Relaxed structures: P63/mmc WS2(0001) on P63mc AlN(0001)A

4 cells of WS2(0001) on 4 of AlN(0001)A, with [1-210] along [11-20]; the film is strained by −2.1% and −2.1% in the plane and +1.6% along its normal. The learned potential PET-MAD placed the film on the substrate, for up to three pairs of terminations. DFT then relaxed up to 6 Å on each side of the interface, with the rest of the substrate held and the rest of the film rigid, and the same atoms of each slab alone.

The strained slab of P63/mmc WS2(0001) alone (32 S and 16 W atoms), relaxed in r2SCAN+rVV10:
48
Lattice="6.2031 0 0 -3.1016 5.3721 0 0 0 35.84" pbc="T T F"
S 0.002 1.805 6.85
S 3.104 1.805 6.85
S -1.548 4.492 6.85
S 1.553 4.492 6.85
W 0.003 0.015 8.437
W 3.104 0.014 8.437
W -1.548 2.701 8.437
W 1.553 2.701 8.436
S 0.003 1.805 10.022
S 3.104 1.806 10.022
S -1.549 4.491 10.022
S 1.554 4.491 10.022
S 1.557 0.91 13.156
S 4.658 0.91 13.156
S 0.006 3.596 13.156
S 3.107 3.596 13.156
W 0.006 0.015 14.74
W 3.107 0.015 14.74
W -1.545 2.701 14.74
W 1.556 2.701 14.74
S 1.556 0.91 16.323
S 4.658 0.91 16.323
S 0.006 3.596 16.323
S 3.107 3.596 16.323
S 0.001 0.009 19.471
S 3.103 0.009 19.471
S -1.549 2.695 19.471
S 1.552 2.695 19.471
W 1.552 0.904 21.054
W 4.654 0.904 21.054
W 0.001 3.59 21.054
W 3.103 3.59 21.054
S 0.002 0.009 22.637
S 3.103 0.009 22.637
S -1.549 2.695 22.637
S 1.552 2.695 22.637
S 1.553 0.898 25.696
S 4.655 0.898 25.696
S 0.002 3.584 25.696
S 3.104 3.584 25.696
W 0.003 0.001 27.279
W 3.104 0.001 27.279
W -1.548 2.687 27.279
W 1.553 2.687 27.279
S 1.554 0.899 28.862
S 4.656 0.899 28.862
S 0.003 3.585 28.862
S 3.105 3.585 28.862

The interface (36 Al, 36 N, 32 S and 16 W atoms), relaxed in r2SCAN+rVV10:
120
Lattice="6.2031 0 0 -3.1016 5.3721 0 0 0 60.48" pbc="T T F"
N 1.55 0.866 7.755
N -0.026 3.592 7.755
N 3.122 3.594 7.752
Al -1.552 4.475 8.202
Al 0.213 1.912 8.288
Al 2.885 1.915 8.287
Al 1.548 4.227 8.287
N -0.023 1.776 10.143
N 3.123 1.777 10.141
N 1.55 4.501 10.142
N -1.551 4.476 10.171
Al 1.55 0.866 10.717
Al 4.651 0.894 10.742
Al -0.026 3.595 10.717
Al 3.126 3.595 10.717
N 1.551 0.895 12.614
N 4.652 0.895 12.614
N 0 3.581 12.614
N 3.102 3.581 12.614
Al 0 1.791 13.202
Al 3.102 1.791 13.202
Al -1.551 4.477 13.202
Al 1.551 4.477 13.202
N 0 1.791 15.1
N 3.102 1.791 15.1
N -1.551 4.477 15.1
N 1.551 4.477 15.1
Al 1.551 0.895 15.688
Al 4.652 0.895 15.688
Al 0 3.581 15.688
Al 3.102 3.581 15.688
N 1.551 0.895 17.585
N 4.652 0.895 17.585
N 0 3.581 17.585
N 3.102 3.581 17.585
Al 0 1.791 18.174
Al 3.102 1.791 18.174
Al -1.551 4.477 18.174
Al 1.551 4.477 18.174
N 0 1.791 20.071
N 3.102 1.791 20.071
N -1.551 4.477 20.071
N 1.551 4.477 20.071
Al 1.551 0.895 20.66
Al 4.652 0.895 20.66
Al 0 3.581 20.66
Al 3.102 3.581 20.66
N 1.551 0.895 22.557
N 4.652 0.895 22.557
N 0 3.581 22.557
N 3.102 3.581 22.557
Al 0 1.791 23.146
Al 3.102 1.791 23.146
Al -1.551 4.477 23.146
Al 1.551 4.477 23.146
N -1.55 4.476 25.024
N -0.014 1.782 25.06
N 3.116 1.782 25.06
N 1.551 4.493 25.06
Al 1.551 0.894 25.596
Al -0.001 3.582 25.596
Al 3.103 3.582 25.597
Al 4.653 0.895 25.727
N 1.552 0.868 27.476
N -0.022 3.594 27.475
N 3.125 3.594 27.477
N 4.653 0.895 27.757
Al -1.549 4.476 27.955
Al 0.102 1.849 28.197
Al 3 1.849 28.199
Al 1.551 4.358 28.198
N 1.55 2.685 29.374
S -1.553 2.719 30.668
S -3.078 5.356 30.673
S -0.031 5.354 30.668
S 1.55 2.685 30.987
W -1.552 4.475 32.334
W -0.085 1.748 32.385
W 3.184 1.74 32.383
W 1.543 4.568 32.385
S 1.552 2.683 33.907
S -1.553 2.719 33.989
S -3.076 5.355 33.983
S -0.032 5.353 33.989
S 1.546 0.895 37.207
S 4.647 0.895 37.207
S -0.005 3.581 37.207
S 3.096 3.581 37.207
W -0.005 1.791 38.79
W 3.096 1.791 38.79
W -1.556 4.477 38.79
W 1.545 4.477 38.79
S 1.546 0.896 40.374
S 4.647 0.896 40.374
S -0.005 3.582 40.374
S 3.097 3.582 40.374
S -0.013 1.792 43.521
S 3.089 1.792 43.521
S -1.563 4.478 43.521
S 1.538 4.478 43.521
W 1.538 0.896 45.105
W 4.64 0.896 45.105
W -0.013 3.582 45.105
W 3.089 3.582 45.105
S -0.012 1.792 46.688
S 3.089 1.792 46.688
S -1.563 4.478 46.688
S 1.538 4.478 46.688
S 1.533 0.892 49.747
S 4.635 0.892 49.747
S -0.018 3.578 49.747
S 3.084 3.578 49.747
W -0.019 1.787 51.33
W 3.083 1.787 51.33
W -1.569 4.473 51.33
W 1.532 4.473 51.33
S 1.534 0.892 52.913
S 4.636 0.892 52.913
S -0.016 3.578 52.913
S 3.085 3.578 52.913
